Relaxed structures from a DFT study of one Y atom on free-standing pristine hexagonal bilayer SiO2

They can include metastable forms and reference structures, such as a clean host or a free molecule. Learned potentials proposed many of the starting structures, and made any amorphous part.

A slab (O56Si28Y, net moment 1 μB), relaxed in r2SCAN+rVV10:
85
Lattice="13.1546 4.5569 0 -10.5236 9.1137 0 0 0 18" pbc="T T F"
O -1.331 2.308 6.595
O 1.303 2.254 6.594
O 3.936 2.312 6.583
O -5.228 4.557 6.615
O 0.031 4.563 6.584
O 5.3 4.56 6.614
O 10.552 4.557 6.595
O -6.591 6.804 6.582
O -1.334 6.809 6.615
O 3.928 6.803 6.616
O 9.188 6.809 6.584
O -3.963 6.863 6.614
O 1.297 6.865 6.617
O 6.558 6.869 6.615
O -7.856 9.115 6.594
O -2.602 9.112 6.614
O 2.664 9.109 6.586
O -3.963 11.364 6.613
O -1.337 11.416 6.586
O 1.296 11.362 6.597
O 3.929 11.42 6.594
Si 2.639 1.524 7.114
Si 0.002 3.045 7.113
Si 5.262 3.041 7.143
Si -5.264 6.077 7.143
Si -0.003 6.075 7.145
Si 10.519 6.079 7.113
Si -7.888 7.592 7.112
Si 2.631 7.595 7.146
Si 7.893 7.594 7.144
Si -2.632 10.631 7.144
Si 2.63 10.626 7.114
Si -0.008 12.148 7.116
Si 5.262 6.078 7.153
Si -2.633 7.594 7.153
O 2.662 1.535 8.736
O 0.004 3.067 8.736
O 10.501 6.092 8.737
O -7.87 7.579 8.735
O 2.628 10.604 8.738
O -0.03 12.139 8.739
O 5.243 3.029 8.759
O -0.001 6.049 8.761
O -5.29 6.088 8.759
O 5.263 6.079 8.766
O -2.635 7.593 8.766
O 2.628 7.622 8.762
O 7.918 7.582 8.76
O -2.613 10.645 8.76
Si 2.655 1.526 10.327
Si 0.011 3.057 10.325
Si 10.507 6.086 10.326
Si -7.88 7.585 10.324
Si 2.618 10.613 10.327
Si -0.028 12.144 10.329
Si 5.264 3.043 10.366
Si -5.267 6.075 10.366
Si -0.006 6.077 10.368
Si 5.264 6.078 10.374
Si -2.637 7.594 10.373
Si 2.631 7.592 10.369
Si 7.894 7.596 10.366
Si -2.636 10.628 10.366
O -1.232 2.142 10.914
O 1.265 2.176 10.921
O 3.941 2.269 10.92
O 6.575 2.277 10.911
O 0 4.541 10.922
O -5.258 4.557 10.911
O 5.244 4.556 10.916
O 10.632 4.559 10.926
O -6.611 6.815 10.92
O -1.332 6.809 10.917
O 1.311 6.836 10.911
O 6.595 6.818 10.916
O 9.234 6.847 10.922
O -3.973 6.861 10.915
O 3.955 6.856 10.917
O -7.997 9.111 10.921
O -2.61 9.115 10.917
O 2.626 9.128 10.923
O -1.316 11.406 10.922
O 1.364 11.495 10.926
O 3.859 11.529 10.915
Y 2.62 13.665 11.418

A slab (O56Si28Y, net moment 1 μB), relaxed in r2SCAN+rVV10:
85
Lattice="13.1546 4.5569 0 -10.5236 9.1137 0 0 0 18" pbc="T T F"
O -1.329 2.244 5.793
O 3.938 2.249 5.807
O 1.305 2.286 5.784
O 6.571 2.282 5.795
O -0.046 4.544 5.784
O 5.223 4.544 5.797
O 10.474 4.544 5.785
O -3.955 6.801 5.798
O -1.324 6.84 5.801
O 1.305 6.804 5.808
O 3.935 6.839 5.797
O 6.564 6.806 5.796
O 9.194 6.848 5.786
O -6.586 6.851 5.795
O -7.937 9.107 5.8
O -2.673 9.097 5.796
O 2.588 9.103 5.794
O 7.842 9.106 5.795
O -1.323 11.356 5.795
O 1.308 11.403 5.793
O 3.938 11.363 5.796
Si 2.607 1.512 6.332
Si -0.023 3.025 6.314
Si 5.248 3.026 6.336
Si -5.286 6.067 6.334
Si -0.021 6.059 6.333
Si 5.24 6.063 6.336
Si 10.493 6.062 6.322
Si -7.914 7.586 6.334
Si -2.653 7.58 6.335
Si 2.613 7.586 6.336
Si 7.867 7.587 6.331
Si -2.649 10.616 6.333
Si 2.611 10.622 6.332
Si -0.021 12.14 6.328
O 2.581 1.524 7.948
O -0.012 3.031 7.933
O 5.257 3.022 7.946
O -0.027 6.028 7.948
O -5.289 6.071 7.945
O 5.24 6.062 7.947
O 10.49 6.062 7.933
O -7.914 7.593 7.945
O -2.648 7.576 7.947
O 2.614 7.593 7.946
O 7.873 7.589 7.942
O -2.646 10.611 7.944
O 2.612 10.624 7.943
O -0.019 12.146 7.94
Si -0.031 3.015 9.534
Si 10.486 6.062 9.544
Si 2.631 1.508 9.554
Si 5.264 3.026 9.557
Si -5.291 6.072 9.557
Si -0.014 6.077 9.554
Si 5.243 6.062 9.56
Si -7.918 7.59 9.557
Si -2.655 7.573 9.558
Si 2.621 7.596 9.558
Si 7.866 7.591 9.554
Si -2.638 10.61 9.557
Si 2.613 10.628 9.556
Si -0.018 12.142 9.552
O -1.318 2.227 10.065
O 3.971 2.215 10.087
O 6.593 2.293 10.095
O 1.347 2.359 10.119
O 0.021 4.539 10.122
O 5.221 4.542 10.093
O 10.448 4.548 10.086
O -3.955 6.792 10.094
O -1.333 6.816 10.093
O 1.307 6.82 10.089
O 6.578 6.791 10.09
O -6.578 6.879 10.093
O 3.949 6.862 10.092
O 9.209 6.875 10.087
O -7.982 9.112 10.091
O -2.67 9.091 10.093
O 2.577 9.111 10.095
O 7.817 9.11 10.09
O -1.303 11.335 10.088
O 3.948 11.348 10.093
O 1.322 11.43 10.088
Y 1.521 3.935 12.216

A slab (O56Si28Y, net moment 1 μB), relaxed in r2SCAN+rVV10:
85
Lattice="13.1546 4.5569 0 -10.5236 9.1137 0 0 0 18" pbc="T T F"
O -7.91 9.151 6.61
O 1.294 11.435 6.606
O -1.333 2.316 6.698
O 1.306 2.313 6.69
O 3.938 2.311 6.69
O 6.568 2.298 6.724
O -5.287 4.584 6.745
O -0.007 4.594 6.701
O 5.253 4.581 6.733
O 10.494 4.594 6.69
O -6.598 6.856 6.682
O -3.972 6.854 6.748
O -1.338 6.854 6.736
O 1.296 6.881 6.744
O 3.919 6.852 6.743
O 6.552 6.859 6.743
O 9.182 6.875 6.708
O -2.647 9.13 6.73
O 2.627 9.144 6.682
O -1.333 11.417 6.689
O 3.922 11.435 6.782
Si 2.624 1.531 7.197
Si -0.008 3.072 7.213
Si 10.5 6.111 7.215
Si -7.893 7.651 7.231
Si -2.636 10.653 7.249
Si 2.581 10.665 7.229
Si -0.005 12.174 7.195
Si 5.25 3.058 7.25
Si -5.303 6.107 7.276
Si -0.012 6.109 7.261
Si 5.236 6.099 7.277
Si -2.655 7.612 7.272
Si 2.618 7.647 7.273
Si 7.865 7.624 7.269
O 2.626 1.544 8.82
O -0.009 3.069 8.837
O 10.511 6.12 8.839
O -7.774 7.839 8.817
O 2.351 10.66 8.814
O -0.015 12.191 8.817
O 5.242 3.03 8.865
O -5.309 6.106 8.887
O -0.018 6.064 8.876
O 5.237 6.075 8.888
O -2.64 7.617 8.884
O 7.896 7.59 8.882
O 2.612 7.653 8.883
O -2.608 10.662 8.863
O 4.625 10.197 9.961
Si -8.07 7.229 10.317
Si 3.022 10.608 10.315
Si 2.65 1.408 10.415
Si 0.023 3.059 10.43
Si 10.504 6.101 10.433
Si 0.085 12.117 10.414
Si 5.25 3.024 10.473
Si -5.336 6.122 10.503
Si 0.001 6.099 10.484
Si 5.216 6.087 10.497
Si -2.657 7.6 10.494
Si 7.857 7.615 10.49
Si 2.613 7.689 10.5
Si -2.597 10.653 10.471
O 3.974 2.14 10.985
O -1.244 2.181 11
O 1.269 2.154 10.984
O 6.63 2.356 11.002
O 5.136 4.545 11.014
O 0.024 4.55 11.015
O 10.66 4.568 10.985
O -3.973 6.839 11.024
O -1.336 6.822 11.024
O 6.589 6.77 11.027
O 1.315 6.853 11.018
O 3.937 6.911 11.03
O 9.221 6.865 11.016
O -6.602 6.961 11.041
O -8.164 9.029 10.992
O -2.637 9.134 11.019
O 7.836 9.134 11.024
O 2.503 9.205 11.035
O -1.224 11.366 10.987
O 1.518 11.605 10.989
Y 2.756 13.468 11.394

A slab (O56Si28Y, net moment 1 μB), relaxed in r2SCAN+rVV10:
85
Lattice="13.1546 4.5569 0 -10.5236 9.1137 0 0 0 18" pbc="T T F"
Y -10.284 9.12 6.606
O 1.256 2 7.011
O -1.228 2.171 7.016
O 3.826 2.322 6.961
O 0.133 4.51 7.017
O 5.243 4.537 6.977
O 10.634 4.572 7.002
O -1.366 6.721 6.988
O -6.719 6.777 6.966
O 3.93 6.847 6.983
O 6.582 6.806 6.978
O -4.014 6.862 6.972
O 1.278 6.915 6.999
O 9.23 6.862 6.987
O -2.571 9.091 6.975
O 7.869 9.124 6.984
O 2.692 9.182 7.014
O -3.993 11.353 6.977
O -1.336 11.417 6.985
O 1.374 11.522 7.015
O 3.862 11.674 7.011
Si 5.185 2.998 7.499
Si -5.354 6.109 7.502
Si 0.007 6.057 7.529
Si 5.245 6.057 7.508
Si -2.663 7.56 7.505
Si 2.631 7.636 7.53
Si 7.873 7.61 7.518
Si -2.667 10.612 7.512
Si 0.105 2.997 7.587
Si 10.517 6.108 7.571
Si 2.701 10.692 7.587
Si -0.034 12.149 7.568
Si 2.859 1.186 7.686
Si -7.675 7.924 7.687
O -6.519 9.108 8.045
O 5.214 3.014 9.115
O -5.323 6.091 9.118
O -0.001 6.054 9.137
O 5.239 6.08 9.118
O -2.643 7.572 9.114
O 2.617 7.631 9.138
O 7.894 7.575 9.126
O -2.628 10.633 9.119
O 2.478 1.75 9.185
O -0.027 3.043 9.182
O 10.494 6.087 9.165
O -8.057 7.365 9.187
O 2.586 10.641 9.183
O -0.047 12.161 9.162
Si 5.214 3.019 10.726
Si -5.314 6.092 10.729
Si 5.234 6.064 10.729
Si -2.665 7.583 10.725
Si 7.857 7.602 10.74
Si -2.671 10.623 10.733
Si 2.582 1.549 10.77
Si -0.015 3.038 10.804
Si -0.023 6.076 10.751
Si 10.49 6.088 10.788
Si -7.946 7.569 10.771
Si 2.611 7.602 10.752
Si 2.608 10.642 10.805
Si -0.044 12.15 10.785
O -7.952 9.116 11.218
O -1.345 2.279 11.313
O 3.922 2.264 11.319
O 6.545 2.279 11.258
O 5.221 4.545 11.254
O -0.04 4.566 11.31
O 10.468 4.562 11.301
O -3.97 6.81 11.258
O -1.336 6.848 11.268
O 1.299 6.83 11.277
O 3.929 6.84 11.271
O 6.556 6.815 11.266
O -6.602 6.858 11.319
O 9.178 6.861 11.3
O -2.675 9.103 11.258
O 2.591 9.112 11.311
O 7.829 9.122 11.257
O -1.358 11.38 11.293
O 1.273 11.396 11.311
O 1.279 2.29 11.393
O 3.902 11.39 11.394
